Relaxed structures: P42/mnm MgF2(100) on I-42d AgGaTe2(110)

4 cells of MgF2(100) on 1 of AgGaTe2(110), with [01-2] along [1-11]; the film is strained by −0.3% and −2.6% in the plane and +1.9% along its normal. The learned potential PET-MAD placed the film on the substrate, for up to three pairs of terminations. DFT then relaxed up to 6 Å on each side of the interface, with the rest of the substrate held and the rest of the film rigid, and the same atoms of each slab alone.

The interface (10 Ag, 64 F, 10 Ga, 32 Mg and 20 Te atoms), relaxed in r2SCAN+rVV10:
136
Lattice="7.5084 0 0 -2.1894 7.1821 0 0 0 56" pbc="T T F"
Te -1.161 6.201 7.474
Te 3.776 2.854 8.084
Ga 6.065 3.987 8.621
Ag 3.167 0.155 8.697
Ag -1.96 6.928 10.029
Te 0.125 2.63 10.195
Ga 2.579 3.597 10.287
Te 2.801 6.217 10.395
Te 3.825 2.63 12.419
Ga 3.754 0 12.498
Ag -1.095 3.591 12.498
Te -0.93 6.348 12.577
Ga 0 0 14.732
Ag 2.659 3.591 14.732
Te 2.824 6.348 14.653
Te 0.07 2.63 14.812
Te -1.024 6.221 16.888
Ag 3.754 0 16.967
Te 3.919 2.757 17.046
Ga -1.095 3.591 16.967
Te 0.165 2.757 19.122
Ag 0 0 19.201
Ga 2.659 3.591 19.201
Te 2.73 6.221 19.28
Ga 3.754 0 21.435
Te 3.825 2.63 21.356
Ag -1.095 3.591 21.435
Te -0.93 6.348 21.515
Te 2.855 6.299 23.559
Ag 2.601 3.514 23.685
Ga -2.171 7.173 23.667
Te -0.017 2.624 23.794
Te -0.878 6.24 25.752
Ag 4.039 0.018 25.934
Ga 6.323 3.643 25.934
Te 3.837 2.785 26.068
Ag 4.787 7.18 27.463
Ga 2.312 3.85 27.907
Te -0.02 2.693 28.071
Te 2.45 6.315 28.457
F 2.53 3.266 29.996
F 5.023 1.772 30.258
F 0.138 5.267 30.258
F -2.149 7.126 30.271
Mg 5.795 0.18 31.022
Mg 3.363 1.914 31.138
Mg 0.865 3.717 31.069
Mg -1.492 5.574 31.141
F 3.945 0.206 31.926
F 1.522 2.02 31.91
F -0.941 3.795 31.935
F 4.165 5.583 31.879
F 6.497 1.126 32.612
F 4.048 2.945 32.618
F 1.664 4.708 32.568
F -0.774 6.523 32.66
Mg 5.849 2.798 33.449
Mg 3.439 4.62 33.444
Mg 1.021 6.39 33.444
Mg 0.775 1.022 33.455
F 2.559 0.881 34.323
F 0.123 2.675 34.325
F 5.209 4.468 34.326
F 2.787 6.26 34.325
F 5.09 1.771 34.932
F 2.666 3.573 34.928
F 0.249 5.361 34.93
F -2.181 7.165 34.938
Mg 5.748 0.124 35.808
Mg 3.324 1.92 35.808
Mg 0.899 3.715 35.808
Mg -1.525 5.511 35.808
F 4.001 0.296 36.71
F 1.576 2.091 36.71
F -0.848 3.887 36.71
F 4.236 5.683 36.71
F 6.537 1.195 37.244
F 4.113 2.99 37.244
F 1.688 4.786 37.244
F -0.736 6.582 37.244
Mg 0.779 1.024 38.144
Mg 5.863 2.82 38.144
Mg 3.438 4.615 38.144
Mg 1.014 6.411 38.144
F 2.526 0.852 39.047
F 0.101 2.648 39.047
F 5.185 4.443 39.047
F 2.761 6.239 39.047
F 5.073 1.749 39.578
F 2.648 3.545 39.578
F 0.224 5.34 39.578
F 5.308 7.136 39.578
Mg 5.748 0.124 40.48
Mg 3.324 1.92 40.48
Mg 0.899 3.715 40.48
Mg -1.525 5.511 40.48
F 4.001 0.296 41.382
F 1.576 2.091 41.382
F -0.848 3.887 41.382
F 4.236 5.683 41.382
F 6.537 1.195 41.916
F 4.113 2.99 41.916
F 1.688 4.786 41.916
F -0.736 6.582 41.916
Mg 0.779 1.024 42.816
Mg 5.863 2.82 42.816
Mg 3.438 4.615 42.816
Mg 1.014 6.411 42.816
F 2.546 0.876 43.698
F 0.122 2.671 43.698
F 5.206 4.467 43.698
F 2.781 6.263 43.698
F 5.091 1.778 44.296
F 2.667 3.573 44.296
F 0.242 5.369 44.296
F -2.182 7.164 44.296
Mg 5.743 0.123 45.167
Mg 3.319 1.918 45.167
Mg 0.894 3.714 45.167
Mg -1.53 5.509 45.167
F 3.954 0.24 46.02
F 1.53 2.036 46.02
F -0.895 3.831 46.02
F 4.189 5.627 46.02
F 6.464 1.096 46.716
F 4.04 2.892 46.716
F 1.615 4.687 46.716
F -0.809 6.483 46.716
Mg 0.811 1.065 47.541
Mg 5.895 2.861 47.541
Mg 3.47 4.656 47.541
Mg 1.046 6.452 47.541
F 2.401 0.677 48.509
F -0.024 2.473 48.509
F 5.06 4.269 48.509
F 2.636 6.064 48.509

The strained slab of P42/mnm MgF2(100) alone (64 F and 32 Mg atoms), relaxed in r2SCAN+rVV10:
96
Lattice="7.5084 0 0 -2.1894 7.1821 0 0 0 32" pbc="T T F"
F 4.962 1.594 6.822
F 2.537 3.39 6.822
F 0.113 5.186 6.822
F 5.197 6.981 6.822
Mg 5.786 0.173 7.768
Mg 3.362 1.969 7.768
Mg 0.937 3.765 7.768
Mg -1.487 5.56 7.768
F 3.931 0.203 8.594
F 1.507 1.998 8.594
F -0.918 3.794 8.594
F 4.166 5.59 8.594
F 6.504 1.143 9.29
F 4.08 2.938 9.29
F 1.655 4.734 9.291
F -0.769 6.529 9.29
Mg 0.785 1.024 10.135
Mg 5.869 2.819 10.135
Mg 3.444 4.615 10.135
Mg 1.02 6.41 10.135
F 2.558 0.883 11.014
F 0.133 2.678 11.014
F 5.217 4.474 11.014
F 2.793 6.269 11.014
F 5.098 1.779 11.613
F 2.674 3.574 11.613
F 0.249 5.37 11.613
F -2.175 7.165 11.613
Mg 5.756 0.132 12.495
Mg 3.331 1.927 12.495
Mg 0.907 3.723 12.495
Mg -1.518 5.518 12.495
F 4.008 0.303 13.397
F 1.584 2.099 13.397
F -0.841 3.894 13.397
F 4.243 5.69 13.397
F 6.545 1.202 13.93
F 4.121 2.998 13.93
F 1.696 4.793 13.93
F -0.728 6.589 13.93
Mg 0.786 1.032 14.831
Mg 5.87 2.828 14.831
Mg 3.446 4.623 14.831
Mg 1.021 6.418 14.831
F 2.533 0.86 15.734
F 0.109 2.655 15.734
F 5.193 4.451 15.734
F 2.768 6.246 15.734
F 5.08 1.757 16.265
F 2.656 3.552 16.265
F 0.231 5.348 16.265
F 5.315 7.143 16.265
Mg 5.756 0.132 17.167
Mg 3.331 1.927 17.167
Mg 0.907 3.723 17.167
Mg -1.518 5.518 17.167
F 4.008 0.303 18.069
F 1.584 2.099 18.069
F -0.841 3.894 18.069
F 4.243 5.69 18.069
F 6.545 1.202 18.602
F 4.121 2.998 18.602
F 1.696 4.793 18.602
F -0.728 6.589 18.602
Mg 0.786 1.032 19.503
Mg 5.87 2.828 19.503
Mg 3.446 4.623 19.503
Mg 1.021 6.418 19.503
F 2.554 0.883 20.385
F 0.129 2.679 20.385
F 5.214 4.475 20.385
F 2.789 6.27 20.385
F 5.099 1.785 20.983
F 2.675 3.581 20.983
F 0.25 5.376 20.983
F -2.174 7.172 20.983
Mg 5.751 0.13 21.854
Mg 3.327 1.926 21.854
Mg 0.902 3.721 21.854
Mg -1.522 5.517 21.854
F 3.962 0.248 22.706
F 1.538 2.043 22.706
F -0.887 3.839 22.706
F 4.197 5.634 22.706
F 6.472 1.104 23.402
F 4.048 2.899 23.402
F 1.623 4.695 23.402
F -0.801 6.49 23.402
Mg 0.818 1.073 24.228
Mg 5.902 2.868 24.228
Mg 3.478 4.664 24.228
Mg 1.053 6.459 24.228
F 2.409 0.685 25.196
F -0.016 2.48 25.196
F 5.068 4.276 25.196
F 2.644 6.072 25.196
